Relaxed structures: Si0.09375Ge0.90625/Ge on Ge(001)

Each layer is strained to the substrate's lattice, and an alloy is one quasirandom cell.

A superlattice of the two layers (Ge90Si6), relaxed in r2SCAN:
96
Lattice="7.9903 0 0 0 7.9903 0 0 0 33.7871" pbc="T T T"
Si 0.023 0.006 0.723
Ge 3.972 0.006 0.723
Ge 4.001 3.99 0.697
Ge 7.986 3.99 0.698
Si 1.971 0.002 2.075
Ge 6.021 0.029 2.098
Ge 1.998 3.995 2.095
Ge 5.994 3.967 2.12
Ge 1.992 1.967 3.471
Si 5.996 1.993 3.495
Ge 1.992 6.025 3.47
Ge 5.996 5.998 3.495
Ge 4.018 1.99 4.868
Ge 7.966 1.994 4.875
Ge 0.003 5.997 4.899
Ge 3.99 6.002 4.892
Ge 3.999 0.005 6.302
Ge 7.986 0.005 6.302
Ge 0 3.991 6.296
Ge 3.995 3.991 6.296
Ge 1.997 0.005 7.707
Ge 5.993 0 7.714
Ge 1.993 3.991 7.713
Ge 5.997 3.995 7.721
Ge 1.993 1.994 9.125
Ge 5.998 1.989 9.132
Ge 1.993 5.997 9.124
Ge 5.997 6.002 9.132
Ge 3.991 1.992 10.529
Ge 3.995 5.998 10.536
Ge 0.005 1.966 10.553
Ge 0.001 6.024 10.559
Ge 3.999 3.991 11.934
Ge 7.986 3.991 11.934
Si 0.022 0.004 11.954
Ge 3.971 0.004 11.957
Si 1.969 0.001 13.307
Ge 6.021 0.027 13.33
Ge 1.996 3.995 13.332
Ge 5.993 3.967 13.357
Ge 1.99 1.963 14.704
Si 5.997 1.99 14.728
Ge 1.99 6.027 14.705
Ge 5.997 5.999 14.731
Ge 4.018 1.983 16.098
Ge 7.965 1.991 16.111
Ge 0.003 5.997 16.137
Ge 3.988 6.005 16.125
Ge 3.999 0.005 17.542
Ge 7.985 0.005 17.544
Ge 0.001 3.988 17.531
Ge 3.992 3.988 17.516
Ge 1.997 0.007 18.949
Ge 2 3.987 18.942
Ge 5.989 3.994 18.94
Ge 5.992 0 18.959
Ge 1.999 1.999 20.368
Ge 5.991 2.001 20.364
Ge 1.999 5.991 20.353
Ge 5.991 5.988 20.363
Ge 3.996 1.999 21.78
Ge 7.989 2 21.778
Ge 0.002 5.99 21.773
Ge 3.993 5.991 21.775
Ge 0.001 3.996 23.193
Ge 3.994 3.996 23.193
Ge 0.001 7.989 23.191
Ge 3.995 7.989 23.191
Ge 1.998 0 24.608
Ge 1.998 3.995 24.607
Ge 5.993 3.996 24.606
Ge 5.992 7.989 24.607
Ge 1.999 1.999 26.023
Ge 5.992 1.999 26.022
Ge 1.999 5.991 26.023
Ge 5.992 5.992 26.022
Ge 0 1.999 27.436
Ge 3.996 2.001 27.441
Ge 0 5.991 27.435
Ge 3.997 5.989 27.439
Ge 0.001 7.989 28.846
Ge 3.995 7.989 28.848
Ge 3.998 3.996 28.865
Ge 7.989 3.997 28.852
Ge 5.994 0 30.257
Ge 1.991 3.999 30.271
Ge 6.001 3.996 30.281
Ge 1.998 7.987 30.26
Ge 1.993 1.992 31.672
Ge 6 1.985 31.683
Ge 1.993 5.999 31.686
Ge 6 6.006 31.685
Ge 0.007 1.963 33.105
Ge 3.991 1.991 33.078
Ge 3.998 6.001 33.09
Ge 7.989 6.027 33.116
